Relaxed crystal structures

MgZn4Se5 (Cmc21), relaxed in r2SCAN:
{"group": "Cmc2_1", "cell": {"a": 20.248, "b": 6.999, "c": 6.616}, "sites": [["Mg", "4a", 0, 0.3306, 0], ["Zn", "8b", 0.2022, 0.3328, -0.0001], ["Zn", "8b", 0.3973, 0.3357, 0.0007], ["Se", "4a", 0, 0.3192, 0.3871], ["Se", "8b", 0.2, 0.3364, 0.3729], ["Se", "8b", 0.3953, 0.3363, 0.372]]}
